Relaxed structures: Al0.25Ga0.75As0.9375Sb0.0625/Ge on GaAs(110)

Each layer is strained to the substrate's lattice, and an alloy is one quasirandom cell.

Bulk Al0.25Ga0.75As0.9375Sb0.0625, strained in its (110) plane (4 Al, 15 As, 12 Ga and 1 Sb atoms), relaxed in r2SCAN+rVV10:
32
Lattice="7.9917 0 0 0 11.302 0 0 0 8.0687" pbc="T T T"
Al 3.997 0.003 1.01
As 2.011 4.261 1.024
As 5.979 4.26 1.023
Ga 3.997 5.675 1.025
Al 7.989 5.657 1.01
As 2.022 9.855 1.022
As 5.974 9.857 1.023
Al 0.002 11.213 1.11
As 0.001 1.412 3.024
As 3.996 1.407 3.025
Ga 2.005 2.831 3.029
Ga 5.987 2.831 3.029
As 0 7.058 3.026
As 3.992 7.06 3.027
Al 2.01 8.457 3.027
Ga 5.977 8.452 3.029
Ga 3.997 0.011 5.041
As 2.014 4.264 5.027
As 5.977 4.263 5.027
Ga 3.997 5.679 5.025
Ga 7.99 5.658 5.043
As 2.018 9.863 5.025
As 5.977 9.864 5.026
Ga 0.001 11.235 4.959
As 3.996 1.412 7.061
Sb 7.99 1.409 7.065
Ga 2.085 2.908 7.056
Ga 5.905 2.908 7.055
As 0 7.058 7.06
As 3.996 7.058 7.058
Ga 1.999 8.475 7.052
Ga 5.994 8.475 7.055

A superlattice of the two layers (8 Al, 30 As, 24 Ga, 64 Ge and 2 Sb atoms), relaxed in r2SCAN:
128
Lattice="7.9917 0 0 0 11.302 0 0 0 32.1248" pbc="T T T"
As 2.001 4.181 1.04
As 5.99 4.179 1.038
Ga 3.997 5.612 0.977
Al 7.989 5.6 1.028
As 1.995 9.836 1.037
As 5.996 9.838 1.039
Al 0 11.263 0.988
Al 3.995 11.258 1.022
As 0 1.326 3.008
Ga 2.003 2.739 3.039
Ga 5.989 2.738 3.039
As 3.992 6.974 3.009
Al 2.005 8.375 3.016
Ga 5.983 8.372 3.019
As 3.996 1.322 3.056
As 0.001 6.976 3.052
Ga 0.002 11.146 4.939
As 2.017 4.191 5.02
As 5.975 4.19 5.021
Ga 3.997 5.613 5.025
As 2.021 9.777 5.016
As 5.976 9.779 5.018
Ga 7.99 5.578 5.059
Ga 3.997 11.227 5.059
Sb 7.99 1.325 7.047
Ga 2.084 2.827 7.043
Ga 5.906 2.827 7.042
Ga 1.997 8.394 7.045
Ga 5.996 8.394 7.047
As 3.996 1.332 7.068
As 0 6.978 7.068
As 3.997 6.982 7.059
As 2.011 4.18 9.075
As 5.981 4.179 9.074
Ga 3.998 5.592 9.086
Al 7.991 5.574 9.078
As 2.021 9.779 9.076
As 5.977 9.782 9.075
Al 3.997 11.223 9.078
Al 0.003 11.136 9.17
As 0.001 1.331 11.091
As 3.997 1.328 11.086
Ga 2.005 2.749 11.072
Ga 5.988 2.748 11.072
As 0.001 6.978 11.087
As 3.993 6.982 11.088
Al 2.009 8.376 11.073
Ga 5.98 8.373 11.073
Ga 0.002 11.148 13.027
As 2.014 4.175 13.064
As 5.979 4.174 13.066
Ga 3.998 5.588 13.084
Ga 7.991 5.565 13.096
As 2.016 9.777 13.066
As 5.98 9.778 13.066
Ga 3.998 11.217 13.091
As 3.997 1.366 15.085
Sb 7.991 1.379 15.111
Ga 2.094 2.886 15.137
Ga 5.898 2.887 15.139
As 0.001 7.022 15.084
As 3.996 7.026 15.094
Ga 1.997 8.459 15.14
Ga 5.995 8.457 15.138
Ge 2.022 4.3 17.107
Ge 5.97 4.301 17.108
Ge 0 5.682 17.146
Ge 2.013 9.891 17.117
Ge 5.979 9.891 17.116
Ge 3.996 0.029 17.154
Ge 3.996 5.727 17.186
Ge 0 11.254 17.274
Ge 3.996 1.503 19.118
Ge 1.998 2.917 19.128
Ge 5.993 2.917 19.128
Ge 0 7.152 19.118
Ge 0 1.499 19.161
Ge 3.995 7.157 19.165
Ge 2.005 8.559 19.158
Ge 5.986 8.559 19.157
Ge 3.996 0.086 21.123
Ge 1.994 4.311 21.141
Ge 5.997 4.312 21.141
Ge 0 5.731 21.119
Ge 3.995 5.717 21.139
Ge 1.994 9.978 21.148
Ge 5.997 9.978 21.148
Ge 0 0.094 21.16
Ge 3.995 1.498 23.127
Ge 1.996 2.91 23.147
Ge 5.994 2.91 23.147
Ge 0 7.148 23.123
Ge 3.995 7.145 23.131
Ge 1.998 8.562 23.143
Ge 5.992 8.562 23.143
Ge -0.001 1.499 23.153
Ge -0.001 0.081 25.14
Ge 3.995 0.086 25.128
Ge 1.998 4.325 25.146
Ge 5.993 4.325 25.146
Ge 0 5.738 25.127
Ge 3.995 5.738 25.133
Ge 1.999 9.972 25.146
Ge 5.992 9.972 25.146
Ge 0 1.495 27.13
Ge 3.995 1.495 27.129
Ge 1.997 2.91 27.148
Ge 5.994 2.909 27.147
Ge 0 7.147 27.128
Ge 3.995 7.147 27.131
Ge 1.998 8.56 27.147
Ge 5.992 8.56 27.148
Ge -0.001 0.093 29.127
Ge 3.995 0.096 29.135
Ge 1.995 4.332 29.146
Ge 5.995 4.332 29.145
Ge 0 5.749 29.133
Ge 3.995 5.74 29.128
Ge 1.999 9.982 29.144
Ge 5.992 9.982 29.145
Ge 1.997 2.845 31.097
Ge 5.993 2.846 31.095
Ge 1.993 8.494 31.095
Ge 5.997 8.496 31.099
Ge 3.996 1.437 31.177
Ge 7.99 1.439 31.158
Ge 3.996 7.089 31.162
Ge 7.991 7.081 31.181
